Relaxed structures: Sc3Rh2In3

In Sc3Rh2In3, one In atom in 9 was replaced by Al, Zn or Sn. All runs used one cell of 24 atoms, in which the atoms and the lattice relaxed.

Al substituting for In in Sc3Rh2In3 (P-62m), 1 in 9, relaxed in r2SCAN:
{"group": "Amm2", "cell": {"a": 9.838, "b": 12.841, "c": 7.412}, "sites": [["Al", "2a", 0, 0, 0.7538], ["In", "4c", 0.3275, 0, 0.7661], ["In", "4d", 0, 0.1156, 0.1106], ["In", "8f", 0.333, 0.1178, 0.1187], ["Rh", "4d", 0, 0.1633, 0.5058], ["Rh", "8f", 0.3332, 0.1667, 0.5008], ["Sc", "2b", 0.5, 0, 0.4237], ["Sc", "4c", 0.1654, 0, 0.4226], ["Sc", "4e", 0.5, 0.2099, 0.79], ["Sc", "8f", 0.1653, 0.2096, 0.7885]]}

Al substituting for In in Sc3Rh2In3 (P-62m), 1 in 9, relaxed in PBEsol:
{"group": "Amm2", "cell": {"a": 9.735, "b": 12.749, "c": 7.358}, "sites": [["Al", "2a", 0, 0, 0.7534], ["In", "4c", 0.3283, 0, 0.7655], ["In", "4d", 0, 0.1159, 0.1114], ["In", "8f", 0.333, 0.118, 0.1188], ["Rh", "4d", 0, 0.1634, 0.5055], ["Rh", "8f", 0.3332, 0.1667, 0.5008], ["Sc", "2b", 0.5, 0, 0.4224], ["Sc", "4c", 0.1656, 0, 0.4212], ["Sc", "4e", 0.5, 0.2094, 0.7905], ["Sc", "8f", 0.1653, 0.2093, 0.7894]]}

Zn substituting for In in Sc3Rh2In3 (P-62m), 1 in 9, relaxed in r2SCAN:
{"group": "Amm2", "cell": {"a": 9.781, "b": 12.874, "c": 7.419}, "sites": [["In", "4c", 0.3355, 0, 0.7658], ["In", "4d", 0, 0.1151, 0.1117], ["In", "8f", 0.3315, 0.1181, 0.1185], ["Rh", "4d", 0, 0.1649, 0.5029], ["Rh", "8f", 0.3323, 0.1666, 0.5004], ["Sc", "2b", 0.5, 0, 0.4213], ["Sc", "4c", 0.164, 0, 0.4254], ["Sc", "4e", 0.5, 0.2101, 0.7895], ["Sc", "8f", 0.1647, 0.2089, 0.789], ["Zn", "2a", 0, 0, 0.756]]}

Zn substituting for In in Sc3Rh2In3 (P-62m), 1 in 9, relaxed in PBEsol:
{"group": "Amm2", "cell": {"a": 9.681, "b": 12.773, "c": 7.365}, "sites": [["In", "4c", 0.334, 0, 0.7655], ["In", "4d", 0, 0.1153, 0.112], ["In", "8f", 0.3318, 0.1182, 0.119], ["Rh", "4d", 0, 0.1652, 0.5023], ["Rh", "8f", 0.3323, 0.1666, 0.5005], ["Sc", "2b", 0.5, 0, 0.4209], ["Sc", "4c", 0.1641, 0, 0.4243], ["Sc", "4e", 0.5, 0.2096, 0.7902], ["Sc", "8f", 0.1648, 0.2084, 0.7894], ["Zn", "2a", 0, 0, 0.755]]}

Sn substituting for In in Sc3Rh2In3 (P-62m), 1 in 9, relaxed in r2SCAN:
{"group": "Amm2", "cell": {"a": 9.863, "b": 12.859, "c": 7.457}, "sites": [["In", "4c", 0.1666, 0, 0.7647], ["In", "4e", 0.5, 0.118, 0.121], ["In", "8f", 0.1679, 0.1175, 0.1181], ["Rh", "4e", 0.5, 0.1682, 0.5], ["Rh", "8f", 0.1666, 0.1671, 0.4992], ["Sc", "2a", 0, 0, 0.422], ["Sc", "4c", 0.3327, 0, 0.4222], ["Sc", "4d", 0, 0.2105, 0.7884], ["Sc", "8f", 0.3335, 0.2091, 0.7888], ["Sn", "2b", 0.5, 0, 0.7607]]}

Sn substituting for In in Sc3Rh2In3 (P-62m), 1 in 9, relaxed in PBEsol:
{"group": "Amm2", "cell": {"a": 9.767, "b": 12.763, "c": 7.397}, "sites": [["In", "4c", 0.3334, 0, 0.7643], ["In", "4d", 0, 0.1181, 0.1208], ["In", "8f", 0.3323, 0.1177, 0.1182], ["Rh", "4d", 0, 0.1679, 0.5002], ["Rh", "8f", 0.3334, 0.1671, 0.4993], ["Sc", "2b", 0.5, 0, 0.4209], ["Sc", "4c", 0.1673, 0, 0.4212], ["Sc", "4e", 0.5, 0.2102, 0.7891], ["Sc", "8f", 0.1666, 0.2088, 0.7894], ["Sn", "2a", 0, 0, 0.7607]]}
